Relaxed structures from a DFT study of randomly placed Si atoms on Mo sites in Mo3Si (Pm-3n); 6.2 per 100 lattice sites, or 8% of the Mo sites

They can include metastable forms, forms that only their symmetry keeps from distorting, and reference structures, such as a clean host or a free molecule. Many lattices were held, and may come from another functional. Learned potentials proposed many of the starting structures, and made any amorphous part.

A periodic cell (132 Mo and 60 Si atoms), relaxed in PBEsol with the lattice free:
192
Lattice="-0.0161 -9.6479 -9.737 0.0155 -9.675 9.7642 -14.4909 -0.0005 -0.0239" pbc="T T T"
Si -9.669 -9.662 -9.737
Si -4.845 -9.646 -9.735
Si -7.261 -12.06 -7.282
Si -12.084 -12.026 -7.302
Mo -3.626 -9.659 -7.297
Mo -13.293 -9.618 -7.304
Mo -10.857 -9.63 -7.274
Mo -8.446 -9.64 -7.28
Mo -6.03 -9.648 -7.29
Mo -1.219 -9.633 -7.301
Si -7.236 -7.208 -7.278
Si -12.048 -7.168 -7.214
Mo -14.485 -12.066 -6.105
Mo -9.684 -12.064 -6.069
Mo -4.838 -12.055 -6.076
Mo -4.796 -7.26 -6.087
Mo -9.623 -7.229 -6.075
Mo -0.03 -7.209 -6.1
Si -2.415 -6.038 -5.075
Mo -12.094 -13.294 -4.895
Mo -7.266 -13.272 -4.856
Mo -2.421 -10.877 -4.864
Si -0.026 -9.654 -4.872
Mo -12.075 -8.417 -4.873
Mo -7.254 -8.38 -4.878
Mo -2.397 -8.404 -4.855
Mo -12.058 -5.978 -4.874
Mo -2.409 -13.355 -4.849
Mo -7.259 -10.843 -4.849
Si -9.667 -9.629 -4.826
Si -4.832 -9.629 -4.829
Si -4.835 -4.839 -4.846
Mo -12.076 -10.846 -4.737
Si -7.269 -6.019 -4.575
Mo -14.49 -12.09 -3.663
Mo -14.439 -7.198 -3.704
Mo -9.642 -7.202 -3.655
Mo -9.698 -12.095 -3.646
Mo -4.838 -12.077 -3.637
Mo -4.862 -7.239 -3.609
Si -13.186 -9.271 -2.593
Mo -13.335 -14.568 -2.473
Si -2.396 -7.206 -2.529
Si -11.983 -7.047 -2.457
Si -10.861 -4.594 -2.469
Si -7.262 -16.915 -2.413
Mo -10.859 -14.559 -2.444
Mo -8.455 -14.518 -2.428
Mo -6.062 -14.49 -2.429
Mo -3.647 -14.479 -2.425
Mo -1.247 -14.495 -2.424
Si -12.139 -12.232 -2.379
Si -7.277 -12.057 -2.423
Si -2.409 -12.043 -2.419
Mo -8.578 -9.674 -2.425
Mo -6.075 -9.656 -2.413
Mo -3.609 -9.65 -2.425
Mo -1.071 -9.656 -2.436
Si -7.245 -7.292 -2.363
Mo -13.215 -4.787 -2.446
Mo -8.51 -4.83 -2.431
Mo -6.05 -4.85 -2.387
Mo -3.614 -4.84 -2.423
Mo -1.182 -4.807 -2.411
Si -7.268 -2.444 -2.438
Si -2.419 -2.423 -2.44
Si -10.961 -10.023 -2.265
Mo -9.768 -16.927 -1.178
Mo -4.834 -16.914 -1.221
Mo -0.024 -16.909 -1.226
Mo -9.682 -12.139 -1.184
Mo -4.838 -12.058 -1.221
Mo -0.008 -12.118 -1.196
Mo -9.672 -7.258 -1.192
Mo -14.471 -7.236 -1.238
Mo -9.668 -2.4 -1.198
Mo -4.828 -2.41 -1.203
Mo -0.002 -2.394 -1.2
Mo -4.792 -7.267 -1.142
Si -12.212 -15.834 -0.446
Si -2.255 -8.436 -0.298
Mo -12.066 -8.518 -0.123
Si -14.461 -19.302 -0.014
Mo -7.236 -18.126 0.025
Mo -2.422 -18.118 0.008
Mo -7.241 -15.72 0.004
Mo -2.426 -15.687 0.004
Si -4.814 -14.5 -0.008
Si -0.021 -14.498 0.031
Mo -12.072 -13.484 0.037
Mo -7.244 -13.299 0.027
Mo -2.427 -13.252 0.025
Mo -12.064 -10.988 0.01
Mo -7.252 -10.889 0.016
Mo -2.434 -10.792 0.023
Si -14.459 -9.725 -0.032
Si -9.649 -9.69 0.019
Si -4.819 -9.655 0.021
Mo -7.253 -8.475 0.029
Mo -2.406 -6.063 0.01
Mo -12.06 -6.022 -0.01
Mo -7.23 -6.043 0.023
Si -14.465 -4.825 -0.028
Si -9.664 -4.829 -0.023
Si -4.808 -4.812 -0.012
Mo -12.069 -3.571 -0.011
Mo -7.248 -3.608 0.019
Mo -2.395 -3.621 0.008
Mo -7.245 -1.21 0.003
Mo -2.406 -1.203 0.007
Mo -12.076 -1.069 0.01
Si -9.67 -14.54 0.054
Si -11.929 -18.026 0.369
Mo -14.381 -16.911 1.185
Mo -4.842 -16.906 1.219
Mo -9.655 -12.111 1.242
Mo -4.841 -12.098 1.24
Mo -14.478 -7.266 1.179
Mo -9.662 -7.26 1.215
Si -4.949 -7.083 1.218
Mo -14.473 -2.392 1.209
Mo -9.669 -2.4 1.245
Mo -4.822 -2.416 1.236
Mo -9.648 -16.926 1.259
Mo -0.002 -12.097 1.255
Si -6.046 -14.437 2.28
Si -12.086 -7.242 2.336
Si -2.404 -16.921 2.413
Mo -13.276 -14.497 2.438
Mo -13.284 -9.673 2.402
Mo -10.864 -9.662 2.416
Mo -6.041 -9.686 2.447
Mo -1.214 -9.674 2.427
Si -2.418 -7.295 2.379
Mo -13.267 -4.827 2.423
Mo -10.865 -4.832 2.422
Mo -8.463 -4.827 2.435
Mo -6.049 -4.834 2.43
Mo -3.612 -4.843 2.423
Mo -1.174 -4.838 2.416
Mo -10.854 -14.492 2.464
Mo -8.403 -14.511 2.472
Mo -3.691 -14.524 2.469
Mo -1.214 -14.517 2.456
Si -12.074 -12.086 2.451
Si -7.246 -12.097 2.473
Si -2.432 -12.118 2.466
Mo -8.453 -9.677 2.453
Mo -3.629 -9.721 2.482
Si -7.248 -7.263 2.46
Si -2.396 -2.443 2.462
Mo -4.812 -7.269 3.58
Mo -0.015 -7.26 3.639
Mo -9.66 -12.064 3.663
Mo -4.841 -12.12 3.69
Mo -0.008 -12.082 3.674
Mo -9.665 -7.265 3.653
Si -12.129 -8.446 4.562
Si -2.455 -6.07 4.67
Mo -12.08 -6.101 4.833
Si -14.47 -14.473 4.889
Si -9.632 -14.478 4.88
Mo -2.415 -13.355 4.906
Mo -7.235 -13.325 4.904
Mo -12.056 -13.233 4.891
Mo -7.243 -10.879 4.902
Mo -2.406 -10.893 4.899
Mo -12.084 -10.778 4.859
Si -9.693 -9.661 4.901
Si -4.823 -9.675 4.88
Si -0.008 -9.658 4.878
Mo -7.248 -8.468 4.875
Mo -2.429 -8.44 4.879
Mo -7.224 -6.04 4.873
Si -9.672 -4.86 4.867
Si -0.007 -4.861 4.87
Si -4.808 -4.845 4.856
Mo -9.672 -12.067 6.117
Mo -4.828 -12.095 6.142
Mo 0.007 -12.073 6.125
Mo -9.626 -7.266 6.091
Mo -4.828 -7.25 6.075
Mo -0.051 -7.267 6.062
Si -12.102 -7.373 7.07
Si -12.081 -12.015 7.33
Mo -13.313 -9.671 7.303
Mo -10.847 -9.664 7.341
Mo -8.424 -9.661 7.326
Mo -6.032 -9.688 7.322
Mo -3.633 -9.672 7.318
Mo -1.228 -9.66 7.321
Si -2.424 -7.243 7.275

A periodic cell (132 Mo and 60 Si atoms), relaxed in PBEsol with the lattice free:
192
Lattice="4.8682 -9.6601 4.828 14.5739 4.8132 -0.0027 -0.0148 4.8495 14.5377" pbc="T T T"
Si 14.588 4.768 0.021
Mo 9.728 2.384 1.194
Mo 14.58 2.362 1.243
Si 2.404 -2.422 2.448
Si 7.291 -2.428 2.415
Mo 3.61 -0.019 2.429
Mo 6.049 -0.014 2.415
Mo 8.482 -0.018 2.417
Mo 10.928 -0.005 2.424
Mo 13.388 -0.026 2.428
Mo 15.831 -0.041 2.418
Si 7.293 2.403 2.424
Mo 1.154 -0.03 2.462
Si 12.179 2.415 2.478
Si 13.364 4.905 2.454
Mo 4.864 -2.42 3.615
Mo 9.713 -2.4 3.635
Mo 14.615 -2.449 3.613
Mo 4.864 2.401 3.619
Mo 9.709 2.395 3.629
Mo 14.571 2.362 3.752
Mo 7.314 -6.023 4.839
Mo 12.158 -6.027 4.834
Si 14.616 -4.864 4.83
Si 4.891 -4.839 4.842
Si 9.736 -4.789 4.839
Mo 17.046 -3.687 4.847
Mo 7.291 -3.575 4.836
Mo 12.192 -3.586 4.83
Mo 17.039 -1.274 4.823
Si 7.386 -1.216 4.811
Si 12.004 -1.226 4.849
Si 14.55 -0.07 4.818
Si 4.863 -0.019 4.841
Mo 7.263 1.14 4.838
Mo 7.282 3.6 4.839
Si 9.724 4.826 4.829
Mo 7.288 -8.445 4.857
Mo 2.435 -3.684 4.851
Mo 2.431 -1.242 4.879
Si 9.71 0.012 4.853
Mo 12.164 1.127 4.866
Mo 2.42 1.2 4.865
Mo 12.139 3.607 4.861
Si 14.538 4.759 4.851
Mo 9.718 -7.239 6.043
Mo 14.609 -2.456 6.035
Mo 4.882 -2.428 6.034
Mo 4.849 2.413 6.043
Mo 9.677 2.418 6.044
Mo 4.869 -7.26 6.06
Mo 9.755 -2.4 6.113
Si 14.895 2.206 6.141
Mo 15.862 -4.87 7.249
Si 7.316 -2.406 7.234
Si 12.194 -2.411 7.242
Mo 1.183 -0.102 7.242
Mo 15.855 -0.069 7.207
Si 12.047 2.432 7.206
Si 7.272 -7.264 7.265
Mo 3.706 -4.856 7.255
Mo 6.113 -4.825 7.262
Mo 8.533 -4.835 7.259
Mo 10.966 -4.83 7.25
Mo 13.412 -4.847 7.252
Si 2.561 -2.469 7.326
Si 17.021 -2.443 7.274
Mo 3.644 -0.006 7.263
Mo 6.054 0.006 7.262
Mo 8.495 0 7.271
Mo 10.952 -0.02 7.262
Mo 13.43 0.115 7.295
Si 2.376 2.418 7.263
Si 7.262 2.408 7.251
Mo 8.474 4.839 7.258
Mo 13.291 4.841 7.275
Mo 10.87 4.862 7.267
Si 14.284 2.592 8.395
Mo 14.563 7.265 8.412
Mo 4.857 -7.242 8.533
Mo 4.909 -2.423 8.481
Mo 14.591 -2.422 8.467
Si 9.736 -2.289 8.463
Mo 4.824 2.427 8.452
Mo 9.695 2.436 8.474
Mo 2.407 -1.248 9.644
Mo 12.157 -1.194 9.641
Mo 2.416 1.204 9.642
Mo 7.3 -6.048 9.67
Si 4.881 -4.863 9.695
Si 9.736 -4.804 9.652
Mo 7.297 -3.614 9.667
Mo 12.165 -3.636 9.669
Mo 17 -3.598 9.681
Mo 7.296 -1.175 9.662
Mo 16.991 -1.119 9.663
Si 4.833 0 9.668
Si 9.719 0.017 9.675
Si 14.6 0.021 9.66
Mo 7.263 1.237 9.68
Mo 12.141 1.224 9.661
Mo 7.249 3.648 9.679
Mo 2.423 3.677 9.693
Mo 12.139 3.652 9.658
Si 9.67 4.857 9.694
Si 14.576 4.885 9.669
Mo 12.115 6.059 9.679
Si 17.081 1.217 9.911
Mo 9.73 -2.414 10.807
Mo 14.587 2.417 10.786
Si 4.752 -7.385 10.89
Mo 4.821 -2.411 10.893
Mo 14.574 -2.395 10.88
Mo 4.83 2.426 10.876
Mo 9.679 2.432 10.882
Mo 14.562 7.247 10.883
Mo 6.089 -4.782 12.111
Mo 8.517 -4.814 12.062
Mo 10.943 -4.812 12.082
Si 7.304 -2.389 12.055
Si 12.125 -2.38 12.085
Si 16.996 -2.379 12.083
Mo 3.642 0.005 12.091
Mo 6.059 -0.001 12.1
Mo 8.482 0.02 12.088
Mo 10.919 0.03 12.074
Mo 13.337 0.034 12.075
Mo 15.767 0.023 12.089
Mo 18.209 0.013 12.101
Si 2.392 2.407 12.079
Si 7.243 2.449 12.109
Si 12.144 2.432 12.109
Si 16.984 2.437 12.127
Mo 10.882 4.833 12.085
Mo 13.351 4.825 12.069
Mo 15.78 4.829 12.085
Mo 5.971 4.864 12.091
Mo 8.442 4.857 12.103
Si 3.607 4.711 12.223
Si 12.132 7.22 12.154
Mo 4.871 -2.405 13.329
Mo 9.705 -2.39 13.27
Mo 14.559 -2.388 13.296
Mo 4.826 2.419 13.316
Mo 9.682 2.431 13.289
Mo 14.564 2.428 13.258
Mo 9.688 7.244 13.309
Mo 14.569 7.216 13.323
Si 7.266 -3.621 14.312
Si 4.872 -4.831 14.53
Si 9.695 -4.795 14.516
Mo 12.127 -3.563 14.502
Mo 7.289 -1.269 14.543
Mo 17.001 -1.196 14.528
Mo 12.143 -1.096 14.498
Si 4.869 -0.004 14.528
Si 9.704 0.013 14.506
Si 14.54 0.035 14.495
Mo 2.421 1.21 14.543
Mo 7.278 1.205 14.527
Mo 17.001 1.214 14.522
Mo 2.427 3.625 14.523
Mo 7.251 3.637 14.525
Mo 12.13 3.641 14.493
Mo 16.998 3.624 14.528
Si 9.719 4.827 14.518
Si 14.538 4.81 14.515
Si 4.842 4.858 14.548
Mo 7.265 6.071 14.521
Mo 12.149 8.363 14.533
Si 12.093 1.268 14.668
Si 12.163 6.003 14.744
Mo 14.554 -2.388 15.716
Mo 9.735 -2.346 15.731
Mo 4.83 2.416 15.738
Mo 9.702 2.433 15.735
Mo 14.577 2.419 15.718
Mo 4.862 -2.418 15.752
Si 7.294 -2.43 16.945
Si 12.126 -2.379 16.918
Mo 13.371 0.039 16.945
Mo 15.794 -0.008 16.931
Mo 6.104 -4.818 16.951
Mo 3.647 0.006 16.957
Mo 6.06 0.001 16.953
Mo 8.507 0.026 16.954
Mo 18.223 -0.022 16.955
Mo 10.925 0.054 16.952
Si 17.016 2.386 16.952
Si 12.143 2.474 16.97
Mo 4.867 -2.416 18.184
Mo 9.711 -2.384 18.167

A periodic cell (132 Mo and 60 Si atoms), relaxed in PBEsol with the lattice free:
192
Lattice="0.012 -9.7082 -9.6773 -0.0001 -9.7332 9.7023 -14.4854 -4.8516 0.0153" pbc="T T T"
Si 0.012 -9.701 -9.661
Mo -9.649 -12.08 -8.523
Mo -4.796 -12.128 -8.398
Mo -8.433 -14.549 -7.258
Si -12.06 -12.122 -7.251
Mo -1.179 -9.666 -7.251
Mo -13.254 -14.58 -7.227
Mo -10.843 -14.55 -7.241
Si -7.211 -12.121 -7.248
Si -2.353 -12.149 -7.248
Mo -6.037 -9.665 -7.217
Mo -3.589 -9.743 -7.235
Si -14.379 -16.861 -6.055
Mo -9.64 -12.123 -6.06
Si -4.766 -12.178 -6.041
Mo -14.475 -12.123 -6.022
Si -4.772 -14.628 -4.892
Mo -2.403 -10.936 -4.867
Mo -12.034 -18.209 -4.813
Mo -12.046 -15.766 -4.835
Mo -7.224 -15.791 -4.837
Si -9.621 -14.558 -4.811
Mo -2.425 -13.396 -4.808
Mo -12.047 -13.335 -4.826
Mo -7.215 -13.346 -4.849
Mo -12.064 -10.915 -4.817
Mo -7.217 -10.914 -4.845
Si -4.796 -9.788 -4.787
Si -9.636 -9.71 -4.818
Si -0.003 -9.703 -4.826
Mo -7.215 -8.462 -4.816
Mo -2.421 -8.479 -4.798
Mo -2.369 -6.037 -4.788
Mo -14.468 -17.023 -3.698
Mo -4.827 -12.199 -3.673
Mo -4.785 -7.242 -3.676
Mo -9.632 -17.033 -3.625
Mo -4.83 -17.011 -3.619
Mo -14.462 -12.131 -3.608
Mo -9.642 -12.144 -3.616
Mo -9.641 -7.278 -3.609
Si -6.018 -14.452 -2.651
Si -10.813 -19.356 -2.595
Si -8.478 -19.313 -2.58
Mo -1.216 -9.723 -2.457
Mo -13.188 -19.446 -2.385
Si -12.095 -16.979 -2.411
Si -2.429 -16.991 -2.393
Si -7.193 -16.938 -2.38
Mo -13.259 -14.576 -2.421
Mo -10.822 -14.578 -2.399
Mo -8.373 -14.577 -2.394
Mo -3.663 -14.591 -2.415
Mo -1.187 -14.576 -2.416
Si -12.049 -12.152 -2.396
Si -7.217 -12.127 -2.415
Si -2.407 -12.142 -2.441
Mo -13.271 -9.705 -2.391
Mo -10.847 -9.708 -2.405
Mo -8.425 -9.711 -2.412
Mo -5.964 -9.713 -2.406
Si -3.594 -9.525 -2.409
Si -12.071 -7.273 -2.397
Si -7.174 -7.288 -2.4
Si -2.388 -7.253 -2.388
Mo -6.025 -4.842 -2.39
Mo -3.603 -4.846 -2.389
Mo -1.188 -4.849 -2.379
Mo -9.651 -17.078 -1.188
Mo -4.829 -17.026 -1.172
Mo 0.001 -17.001 -1.172
Mo -0.006 -12.157 -1.242
Mo -14.477 -12.141 -1.198
Mo -9.634 -12.149 -1.185
Mo -4.841 -12.139 -1.213
Mo -9.641 -7.285 -1.211
Mo -4.79 -7.282 -1.161
Mo 0.003 -2.416 -1.205
Si -4.881 -14.575 -0.108
Mo -2.438 -13.296 -0.054
Mo -12.059 -23.08 0.037
Mo -12.062 -18.212 0.014
Mo -7.259 -18.215 0.027
Mo -2.42 -18.22 0.028
Mo -12.066 -15.792 0.016
Mo -7.245 -15.786 0.042
Mo -2.424 -15.786 0.002
Si -9.644 -14.592 0.02
Si -0.022 -14.556 0.013
Mo -12.07 -13.366 0.021
Mo -7.244 -13.355 0.029
Mo -12.078 -10.94 0.019
Mo -7.23 -10.938 0.02
Si -9.647 -9.729 0
Si -4.817 -9.715 0.023
Si -0.023 -9.744 -0.03
Mo -2.394 -8.6 -0.036
Mo -12.063 -8.501 0.016
Mo -7.219 -8.502 0.018
Mo -12.068 -6.07 0.02
Mo -7.22 -6.073 0.015
Mo -2.409 -6.078 0.046
Si -4.804 -4.839 0.033
Mo -7.243 -3.635 0.023
Mo -2.401 -3.626 0.03
Mo -2.418 -1.182 0.021
Mo -12.089 -20.647 0.059
Mo -7.219 -20.644 0.081
Si -9.66 -19.412 0.149
Si -4.841 -19.413 0.068
Si -9.646 -4.901 0.052
Si -0.008 -4.841 0.054
Si -2.478 -10.952 0.312
Mo -0.019 -16.992 1.235
Mo -0.025 -12.146 1.208
Mo -14.475 -7.258 1.249
Mo -9.644 -7.308 1.208
Mo -0.01 -7.311 1.209
Si -4.889 -7.207 1.203
Mo -9.656 -16.992 1.263
Mo -4.817 -16.956 1.31
Mo -4.819 -12.186 1.254
Mo -9.663 -12.146 1.25
Si -3.654 -14.567 2.111
Si -12.081 -17.017 2.445
Mo -13.26 -14.595 2.448
Mo -1.297 -14.59 2.447
Mo -1.184 -9.768 2.423
Mo -13.333 -9.697 2.448
Mo -10.888 -9.727 2.411
Mo -8.456 -9.722 2.407
Mo -6.047 -9.735 2.435
Si -2.477 -7.392 2.403
Si -12.061 -7.298 2.426
Si -7.227 -7.285 2.44
Mo -6.017 -4.861 2.421
Mo -3.529 -4.826 2.423
Mo -13.313 -19.425 2.47
Mo -10.898 -19.425 2.481
Mo -8.449 -19.419 2.49
Si -7.222 -16.98 2.459
Si -2.436 -17.005 2.464
Mo -10.861 -14.576 2.454
Mo -8.449 -14.562 2.471
Mo -6.021 -14.565 2.474
Si -7.24 -12.15 2.452
Si -2.434 -12.226 2.512
Si -12.09 -12.137 2.456
Mo -3.632 -9.775 2.481
Si -1.193 -5.202 2.483
Mo -9.651 -7.262 3.621
Mo -4.824 -7.318 3.56
Si -4.827 -17.274 3.668
Mo -9.648 -16.993 3.683
Mo -9.661 -12.161 3.668
Mo -4.845 -12.154 3.698
Mo -0.005 -12.158 3.665
Mo -0.012 -7.343 3.657
Si -9.669 -9.709 4.707
Mo -2.388 -6.134 4.829
Mo -12.066 -18.223 4.887
Mo -12.066 -15.803 4.879
Mo -7.231 -15.775 4.887
Si -4.814 -14.589 4.853
Si -0.005 -14.574 4.861
Si -9.645 -14.548 4.905
Mo -12.054 -13.385 4.884
Mo -2.415 -13.364 4.917
Mo -7.251 -13.348 4.891
Mo -12.072 -10.962 4.865
Mo -7.257 -10.94 4.873
Mo -2.428 -10.939 4.887
Si -14.459 -9.726 4.885
Si -4.858 -9.717 4.887
Si 0 -9.736 4.866
Mo -7.259 -8.514 4.867
Mo -2.426 -8.55 4.884
Mo 0.002 -12.156 6.084
Mo -4.837 -12.149 6.111
Mo -0.005 -7.305 6.078
Mo -9.651 -11.999 6.189
Mo -13.296 -14.578 7.31
Mo -10.868 -14.579 7.31
Mo -8.441 -14.576 7.315
Si -12.072 -12.144 7.301
Si -7.249 -12.132 7.318
Si -2.419 -12.147 7.322
Mo -6.113 -9.725 7.319
Mo -3.657 -9.728 7.305
Mo -1.222 -9.723 7.298
Si -9.687 -12.467 8.517
Mo -4.832 -12.141 8.541
